Relaxed structures from a DFT study of one Pd atom on free-standing pristine monolayer 1T-HfS2

They can include metastable forms and reference structures, such as a clean host or a free molecule. Learned potentials proposed many of the starting structures, and made any amorphous part.

A slab (Hf16PdS32), relaxed in r2SCAN+rVV10:
49
Lattice="14.5334 0 0 -7.2667 12.5863 0 0 0 17" pbc="T T F"
S 4.537 2.622 6.68
S 8.177 2.62 6.679
S 2.702 5.782 6.723
S 6.356 5.773 6.679
S 10.012 5.781 6.72
S -0.909 12.037 6.721
S 0.857 2.612 6.763
S 11.856 2.613 6.764
S -0.909 5.772 6.752
S -2.724 8.914 6.751
S 0.906 8.916 6.753
S 4.524 8.963 6.764
S 8.188 8.964 6.763
S -4.577 12.025 6.762
S 2.758 12.025 6.764
S 6.356 12.062 6.832
Hf 2.731 1.58 8.1
Hf 6.357 1.568 8.129
Hf 9.976 1.58 8.101
Hf 4.531 4.721 8.131
Hf 8.179 4.727 8.127
Hf 6.354 7.851 8.1
Hf 0.91 4.724 8.18
Hf 11.801 4.718 8.181
Hf -0.912 7.867 8.191
Hf 2.727 7.867 8.182
Hf 9.987 7.867 8.177
Hf -2.727 11.021 8.179
Hf 0.904 11.016 8.181
Hf 13.624 1.566 8.295
Hf 4.55 11.022 8.296
Hf 8.162 11.018 8.294
S 4.558 0.546 9.575
S 8.156 0.548 9.576
S 2.751 3.675 9.577
S 6.358 3.671 9.551
S 9.962 3.677 9.575
S -2.731 6.817 9.62
S 0.91 6.816 9.622
S 4.551 6.793 9.577
S 8.164 6.792 9.575
S -0.91 9.97 9.621
S 1.054 0.61 9.691
S 11.661 0.609 9.691
S -0.91 3.695 9.656
S 6.358 9.797 9.69
S -4.522 9.953 9.654
S 2.703 9.953 9.656
Pd 6.357 12.064 10.321

A slab (Hf16PdS32), relaxed in r2SCAN+rVV10:
49
Lattice="14.5334 0 0 -7.2667 12.5863 0 0 0 17" pbc="T T F"
S -0.909 5.771 6.541
S 2.722 5.771 6.542
S 0.907 8.915 6.541
S 0.906 2.619 6.554
S 4.541 2.624 6.555
S 8.173 2.623 6.557
S 11.806 2.624 6.556
S 6.356 5.768 6.555
S 9.99 5.769 6.555
S -2.731 8.919 6.553
S 4.544 8.919 6.554
S 8.173 8.902 6.567
S -4.532 12.07 6.567
S -0.909 12.063 6.555
S 2.722 12.064 6.556
S 6.344 12.07 6.568
Hf 8.173 11.014 7.91
Hf -0.91 1.593 8.005
Hf 2.722 1.591 8.005
Hf 6.356 1.575 7.992
Hf 9.989 1.574 7.993
Hf 0.906 4.728 7.979
Hf 4.539 4.72 7.981
Hf 8.173 4.722 7.992
Hf 11.805 4.72 7.981
Hf -4.529 7.86 8.005
Hf -0.908 7.866 7.978
Hf 2.719 7.867 7.979
Hf 6.341 7.858 8.005
Hf -2.713 11.007 8.005
Hf 0.906 11.014 7.981
Hf 4.525 11.008 8.005
S 4.538 0.525 9.431
S 8.173 0.525 9.427
S 11.809 0.525 9.432
S -0.913 3.694 9.427
S 2.726 3.694 9.426
S 6.356 3.672 9.426
S 9.99 3.673 9.427
S -2.71 6.806 9.426
S 0.906 6.819 9.419
S 4.523 6.805 9.426
S 8.173 6.821 9.431
S -0.89 9.957 9.426
S 2.703 9.957 9.427
S 0.907 0.635 9.461
S -4.45 9.911 9.461
S 6.262 9.91 9.46
Pd 8.172 11.014 10.459

A slab (Hf16PdS32), relaxed in r2SCAN+rVV10:
49
Lattice="14.5334 0 0 -7.2667 12.5863 0 0 0 17" pbc="T T F"
S -2.736 8.923 6.541
S 0.895 8.923 6.541
S -0.92 12.067 6.541
S 0.909 2.636 6.568
S 4.531 2.63 6.555
S 8.162 2.629 6.555
S 11.784 2.636 6.569
S -0.921 5.771 6.554
S 2.714 5.777 6.555
S 6.346 5.776 6.556
S 9.979 5.776 6.555
S 4.529 8.921 6.555
S 8.163 8.921 6.556
S -4.558 12.071 6.554
S 2.717 12.072 6.554
S 6.347 12.055 6.568
Hf 13.614 1.58 7.911
Hf 2.728 1.572 8.005
Hf 6.347 1.581 7.98
Hf 9.965 1.572 8.006
Hf -2.738 4.743 8.006
Hf 0.897 4.744 8.005
Hf 4.528 4.726 7.993
Hf 8.163 4.728 7.992
Hf -0.921 7.877 7.979
Hf 2.713 7.874 7.981
Hf 6.345 7.873 7.993
Hf 9.98 7.873 7.98
Hf -6.356 11.009 8.006
Hf -2.733 11.019 7.979
Hf 0.892 11.017 7.979
Hf 4.516 11.012 8.005
S 4.55 0.523 9.426
S 8.142 0.523 9.427
S 2.712 3.677 9.432
S 6.347 3.678 9.426
S 9.981 3.677 9.432
S -2.74 6.847 9.427
S 0.9 6.846 9.426
S 4.529 6.825 9.427
S 8.164 6.825 9.426
S -4.536 9.958 9.426
S -0.92 9.971 9.418
S 2.696 9.958 9.426
S 6.346 9.973 9.432
S 0.991 0.477 9.461
S 11.702 0.476 9.461
S -0.92 3.788 9.461
Pd 13.612 1.58 10.459

A slab (Hf16PdS32), relaxed in r2SCAN+rVV10:
49
Lattice="14.5334 0 0 -7.2667 12.5863 0 0 0 17" pbc="T T F"
S 0.87 8.895 6.542
S 4.502 8.896 6.542
S 2.686 12.04 6.542
S 0.857 2.609 6.568
S 4.515 2.609 6.568
S 8.137 2.603 6.556
S 11.768 2.602 6.556
S -0.948 5.749 6.556
S 2.686 5.743 6.554
S 6.32 5.75 6.556
S 9.953 5.749 6.558
S -2.764 8.894 6.556
S 8.135 8.894 6.557
S -4.581 12.027 6.569
S -0.952 12.044 6.554
S 6.324 12.044 6.555
Hf 2.686 1.553 7.91
Hf 6.334 1.545 8.005
Hf 13.571 1.545 8.006
Hf 9.952 1.554 7.981
Hf 0.869 4.716 8.006
Hf 4.503 4.716 8.006
Hf 8.135 4.7 7.993
Hf 11.77 4.7 7.993
Hf -0.948 7.846 7.982
Hf 6.319 7.846 7.982
Hf 9.952 7.847 7.994
Hf 2.686 7.851 7.979
Hf -2.749 10.984 8.007
Hf 0.873 10.991 7.979
Hf 4.499 10.991 7.979
Hf 8.121 10.984 8.007
S 8.156 0.496 9.427
S 11.749 0.496 9.427
S -0.946 3.65 9.432
S 6.318 3.65 9.432
S 9.953 3.65 9.427
S -2.764 6.798 9.427
S 0.867 6.819 9.427
S 4.505 6.819 9.427
S 8.135 6.798 9.427
S -4.581 9.946 9.433
S -0.93 9.93 9.427
S 2.686 9.944 9.419
S 6.302 9.93 9.428
S 0.774 0.45 9.462
S 4.598 0.45 9.462
S 2.686 3.759 9.462
Pd 2.686 1.551 10.458
